Relaxed structures: P42/mnm TaO2(100) on R-3m TlBiTe2(0001)

7 cells of TaO2(100) on 6 of TlBiTe2(0001), with [012] along [1-100]; the film is strained by +4.0% and +3.8% in the plane and −6.0% along its normal. The learned potential PET-MAD placed the film on the substrate, for up to three pairs of terminations. DFT then relaxed up to 6 Å on each side of the interface, with the rest of the substrate held and the rest of the film rigid, and the same atoms of each slab alone.

The interface (18 Bi, 70 O, 35 Ta, 36 Te and 18 Tl atoms), relaxed in r2SCAN+rVV10:
177
Lattice="-6.7973 -3.9244 0 6.7973 -11.7732 0 0 0 50.4" pbc="T T F"
Tl 2.26 -11.785 7.27
Tl -0.006 -7.86 7.27
Tl -2.272 -3.936 7.27
Te -0.019 -13.088 9.135
Te -2.285 -9.164 9.135
Te 2.277 -9.154 9.145
Te -4.55 -5.24 9.135
Te 0.011 -5.229 9.145
Te -2.254 -1.305 9.145
Bi -0.027 -10.482 10.837
Bi -2.292 -6.558 10.837
Bi -4.558 -2.633 10.837
Bi 4.517 -10.478 11.013
Bi 2.251 -6.553 11.013
Bi -0.015 -2.629 11.013
Te 2.266 -11.773 12.708
Te 0 -7.849 12.708
Te 4.532 -7.849 12.708
Te -2.266 -3.924 12.708
Te 2.266 -3.924 12.708
Te 0 0 12.708
Tl 0 -13.081 14.841
Tl -2.266 -9.157 14.841
Tl 2.266 -9.157 14.841
Tl -4.532 -5.232 14.841
Tl 0 -5.232 14.841
Tl -2.266 -1.308 14.841
Te 0 -10.465 16.973
Te 4.532 -10.465 16.973
Te -2.266 -6.541 16.973
Te 2.266 -6.541 16.973
Te -4.532 -2.616 16.973
Te 0 -2.616 16.973
Bi 2.266 -11.773 18.742
Bi 0 -7.849 18.742
Bi 4.532 -7.849 18.742
Bi -2.266 -3.924 18.742
Bi 2.266 -3.924 18.742
Bi 0 0 18.742
Te 0 -13.081 20.511
Te -2.266 -9.157 20.511
Te 2.266 -9.157 20.511
Te -4.532 -5.232 20.511
Te 0 -5.232 20.511
Te -2.266 -1.308 20.511
Tl 0 -10.465 22.643
Tl 4.532 -10.465 22.643
Tl -2.266 -6.541 22.643
Tl 2.266 -6.541 22.643
Tl -4.532 -2.616 22.643
Tl 0 -2.616 22.643
Te 4.536 -7.863 24.748
Te 2.282 -11.792 24.798
Te -0.022 -7.813 24.762
Te -2.253 -3.935 24.845
Te 2.248 -3.935 24.779
Te -0.015 -0.046 24.824
Bi 0.079 -13.047 26.519
Bi -2.269 -9.26 26.503
Bi -4.482 -5.353 26.508
Bi 2.235 -9.143 26.581
Bi -0.04 -5.33 26.638
Bi -2.293 -1.441 26.639
Te -0.037 -10.448 28.255
Te -2.259 -6.621 28.331
Te -4.582 -2.695 28.331
Te 4.43 -10.419 28.378
Te 2.32 -6.561 28.367
Te -0.002 -2.608 28.363
Tl 1.996 -12.049 30.124
Tl -1.28 -4.458 30.309
Tl 3.091 -8.834 30.509
O -4.14 -5.213 31.385
O -1.173 -12.498 31.577
O -0.122 -9.468 31.592
O -3.227 -2.261 31.612
O 4.752 -11.299 31.676
O 0.677 -6.696 31.739
O 1.38 -3.804 31.699
Ta -0.441 -11.032 32.562
Ta -3.219 -4.081 32.627
Ta 4.391 -12.82 32.751
Ta 1.344 -5.313 32.816
Ta -0.941 -14.055 32.938
Ta 1.066 -8.377 32.869
Ta -4.384 -6.458 32.91
O 0.412 -12.651 33.427
O 6.109 -12.046 33.533
O -3.712 -8.338 33.504
O -2.543 -5.73 33.499
O 1.137 -10.265 33.562
O 2.232 -6.928 33.656
O -1.748 -2.771 33.68
O -1.822 -10.608 33.78
O -4.518 -3.208 33.785
O 3.074 -12.217 33.934
O -0.495 -7.994 33.925
O 4.416 -9.601 33.952
O -0.011 -4.921 34.057
O 0.991 -2.235 34.095
Ta 1.545 -13.422 34.932
Ta 2.637 -10.349 34.924
Ta -2.218 -8.805 34.903
Ta 3.51 -7.875 34.908
Ta -6.036 -4.131 34.908
Ta -1.321 -6.375 34.978
Ta -0.647 -3.163 35.294
O 1.125 -11.527 35.975
O -2.858 -7.204 36.023
O 3.075 -5.985 35.985
O -1.831 -4.602 35.982
O -0.674 -1.316 36.004
O 0.111 -14.403 36.105
O 2.082 -8.746 36.082
O -1.769 -12.143 36.217
O 4.029 -11.044 36.236
O 0.241 -6.564 36.222
O -4.665 -4.858 36.217
O 2.932 -13.783 36.295
O -0.834 -9.41 36.272
O 0.978 -3.727 36.332
Ta 4.518 -12.777 37.286
Ta -0.337 -11.095 37.286
Ta 5.489 -9.973 37.286
Ta 0.634 -8.292 37.286
Ta -4.222 -6.61 37.286
Ta 1.605 -5.488 37.286
Ta -3.251 -3.807 37.286
O 0.113 -12.82 38.368
O 5.939 -11.699 38.368
O 1.084 -10.017 38.368
O -3.772 -8.335 38.368
O 2.055 -7.214 38.368
O -2.8 -5.532 38.368
O -1.83 -2.729 38.368
O 3.081 -12.282 38.605
O -1.774 -10.6 38.605
O 4.052 -9.479 38.605
O -0.803 -7.797 38.605
O 0.168 -4.994 38.605
O -4.687 -3.312 38.605
O 1.139 -2.191 38.605
Ta 1.576 -13.33 39.602
Ta 2.547 -10.527 39.602
Ta -2.308 -8.845 39.602
Ta 3.518 -7.724 39.602
Ta -1.337 -6.042 39.602
Ta -6.192 -4.36 39.602
Ta -0.366 -3.239 39.602
O 0.141 -14.398 40.735
O 1.112 -11.595 40.735
O 2.083 -8.792 40.735
O -2.772 -7.11 40.735
O 3.054 -5.989 40.735
O -1.801 -4.307 40.735
O -0.83 -1.504 40.735
O 2.93 -13.798 41.067
O -1.925 -12.116 41.067
O 3.901 -10.994 41.067
O -0.954 -9.312 41.067
O 0.017 -6.509 41.067
O -4.838 -4.827 41.067
O 0.988 -3.706 41.067
Ta 4.525 -12.783 41.881
Ta -0.331 -11.101 41.881
Ta 5.496 -9.979 41.881
Ta 0.64 -8.297 41.881
Ta -4.215 -6.616 41.881
Ta 1.612 -5.494 41.881
Ta -3.244 -3.812 41.881
O -0.514 -12.606 43.094
O 5.312 -11.485 43.094
O 0.457 -9.803 43.094
O 1.428 -7 43.094
O -3.427 -5.318 43.094
O 2.399 -4.197 43.094
O -2.456 -2.515 43.094

The strained slab of P42/mnm TaO2(100) alone (70 O and 35 Ta atoms), relaxed in r2SCAN+rVV10:
105
Lattice="-6.7973 -3.9244 0 6.7973 -11.7732 0 0 0 25.6" pbc="T T F"
O -4.06 -5.299 6.916
O -1.08 -12.584 7.089
O -0.068 -9.575 7.103
O -3.248 -2.357 7.129
O 4.646 -11.333 7.208
O 0.732 -6.816 7.233
O 1.326 -3.856 7.255
Ta -0.491 -11.111 8.111
Ta 4.33 -12.867 8.238
Ta -3.277 -4.106 8.194
Ta 1.307 -5.39 8.318
Ta 0.98 -8.439 8.445
Ta -4.41 -6.518 8.421
Ta 5.796 -10.18 8.457
O 6.067 -12.111 9.007
O -3.76 -8.403 9.021
O -2.586 -5.768 9.044
O 0.274 -12.671 9.103
O 1.131 -10.35 9.065
O 2.183 -7.001 9.207
O -1.794 -2.853 9.191
O -1.893 -10.662 9.29
O -4.596 -3.272 9.307
O 3.012 -12.308 9.453
O 4.338 -9.654 9.46
O -0.548 -8.067 9.454
O -0.053 -5.013 9.558
O 0.95 -2.3 9.615
Ta -2.282 -8.868 10.448
Ta 3.456 -7.945 10.448
Ta -6.106 -4.202 10.432
Ta 1.492 -13.489 10.489
Ta 2.59 -10.424 10.464
Ta -1.376 -6.432 10.523
Ta -0.686 -3.233 10.806
O 1.095 -11.577 11.531
O 3.029 -6.04 11.526
O -1.878 -4.663 11.517
O -0.739 -1.383 11.514
O 0.052 -14.486 11.642
O 2.04 -8.82 11.632
O -2.918 -7.266 11.557
O -1.816 -12.207 11.747
O 0.199 -6.635 11.744
O -4.721 -4.915 11.747
O 2.885 -13.847 11.834
O 3.987 -11.111 11.763
O -0.87 -9.477 11.786
O 0.923 -3.798 11.859
Ta 4.467 -12.84 12.822
Ta -0.388 -11.158 12.822
Ta 5.438 -10.037 12.822
Ta 0.583 -8.355 12.822
Ta -4.272 -6.673 12.822
Ta 1.554 -5.552 12.822
Ta -3.301 -3.87 12.822
O 0.062 -12.884 13.905
O 5.888 -11.763 13.905
O 1.033 -10.081 13.905
O -3.822 -8.399 13.905
O 2.004 -7.278 13.905
O -2.851 -5.596 13.905
O -1.88 -2.792 13.905
O 3.031 -12.345 14.142
O -1.824 -10.663 14.142
O 4.002 -9.542 14.142
O -0.853 -7.86 14.142
O 0.118 -5.057 14.142
O -4.738 -3.375 14.142
O 1.089 -2.254 14.142
Ta 1.526 -13.393 15.139
Ta 2.497 -10.59 15.139
Ta -2.359 -8.908 15.139
Ta 3.468 -7.787 15.139
Ta -1.388 -6.105 15.139
Ta -6.243 -4.423 15.139
Ta -0.416 -3.302 15.139
O 0.09 -14.462 16.271
O 1.061 -11.659 16.271
O 2.032 -8.855 16.271
O -2.823 -7.173 16.271
O 3.003 -6.052 16.271
O -1.852 -4.37 16.271
O -0.881 -1.567 16.271
O 2.88 -13.861 16.604
O -1.975 -12.179 16.604
O 3.851 -11.058 16.604
O -1.004 -9.376 16.604
O -0.033 -6.573 16.604
O -4.888 -4.891 16.604
O 0.938 -3.77 16.604
Ta 4.474 -12.846 17.417
Ta -0.381 -11.164 17.417
Ta 5.445 -10.043 17.417
Ta 0.59 -8.361 17.417
Ta -4.265 -6.679 17.417
Ta 1.561 -5.558 17.417
Ta -3.294 -3.876 17.417
O -0.564 -12.669 18.631
O 5.262 -11.548 18.631
O 0.407 -9.866 18.631
O 1.378 -7.063 18.631
O -3.478 -5.381 18.631
O 2.349 -4.26 18.631
O -2.506 -2.578 18.631
